Relaxed surfaces of ZnHfN2 (Pna21)

Miller indices refer to the conventional cell with roughly a = 5.8 Å, b = 6.8 Å, c = 5.5 Å. A slab's termination, or an adsorbate's site, needn't be the most stable one. Unless it was free, the lattice is the bulk crystal's, which may come from another functional.

A (001) slab (8 Hf, 16 N and 8 Zn atoms), relaxed in r2SCAN with the first 8 atoms held:
32
Lattice="5.969 0 0 0 6.7786 0 0 0 25.5763" pbc="T T F"
N 2.528 0.858 12.794
N 5.512 2.531 12.794
N 2.507 4.209 12.788
N 5.491 5.959 12.788
Hf 0.56 0.857 13.376
Hf 3.544 2.533 13.376
Zn 0.501 4.236 13.387
Zn 3.485 5.932 13.387
N 2.388 0.94 7.57
N 5.501 2.395 7.562
N 2.492 4.244 7.786
Hf 0.482 0.748 8.004
Hf 3.512 2.558 8.095
Zn 0.679 3.8 8.166
Zn 3.015 5.997 8.215
N 0.46 0.762 10.042
N 0.41 4.224 10.136
N 3.452 2.537 10.177
N 3.46 5.943 10.172
Zn 5.432 2.493 10.739
Hf 2.423 4.232 10.708
Zn 2.466 0.851 10.755
Hf 5.404 5.902 10.769
N 0.556 4.258 15.294
N 0.561 0.873 15.415
N 3.486 2.561 15.481
Zn 5.477 2.587 15.646
N 3.582 5.852 15.615
Zn 2.599 0.78 15.782
Hf 2.338 4.385 16.333
Hf 5.727 5.895 16.253
N 1.14 5.39 17.563

A (011) slab (12 Hf, 24 N and 12 Zn atoms), relaxed in r2SCAN with the first 18 atoms held:
48
Lattice="5.969 0 0 0 8.5973 0 0 0 27.5084" pbc="T T F"
Zn 0.501 0.105 11.669
Zn 2.484 4.404 11.669
N 5.491 1.832 12.257
N 3.462 6.131 12.257
Zn 3.485 1.443 12.713
Zn 5.468 5.742 12.713
N 2.528 3.152 13.294
N 0.457 7.45 13.294
Hf 0.56 2.792 13.752
Hf 2.425 7.091 13.752
N 3.441 0.172 14.323
N 5.512 4.471 14.323
Hf 3.544 4.114 14.783
Hf 5.409 8.413 14.783
N 0.478 1.499 15.351
N 2.507 5.797 15.351
Zn 2.484 1.151 15.839
Zn 0.501 5.45 15.839
Zn 0.174 3.394 7.809
N 5.501 5.056 8.056
N 3.512 0.411 8.777
Zn 5.383 0.413 8.812
Zn 3.742 4.861 8.777
N 0.5 1.997 8.97
N 2.514 6.185 9.265
Hf 0.585 5.926 9.58
Hf 2.438 1.671 9.73
N 3.485 3.392 10.181
N 5.628 7.611 10.215
Hf 3.531 7.499 10.392
Hf 5.424 2.996 10.582
N 0.455 4.634 11.249
N 2.442 0.435 11.378
N 5.575 7.193 16.363
N 3.333 2.908 16.595
Zn 3.559 7.085 16.658
Zn 5.941 2.475 16.952
N 0.451 4.238 17.606
N 2.41 8.592 17.756
Hf 2.529 4.454 17.868
Hf 0.396 8.068 18.028
N 3.841 6.029 18.341
N 5.454 1.204 18.441
Hf 3.588 1.713 18.368
Hf 5.324 4.964 19.131
N 3.503 3.504 19.343
Zn 2.517 7.008 19.289
N 0.677 6.543 19.463
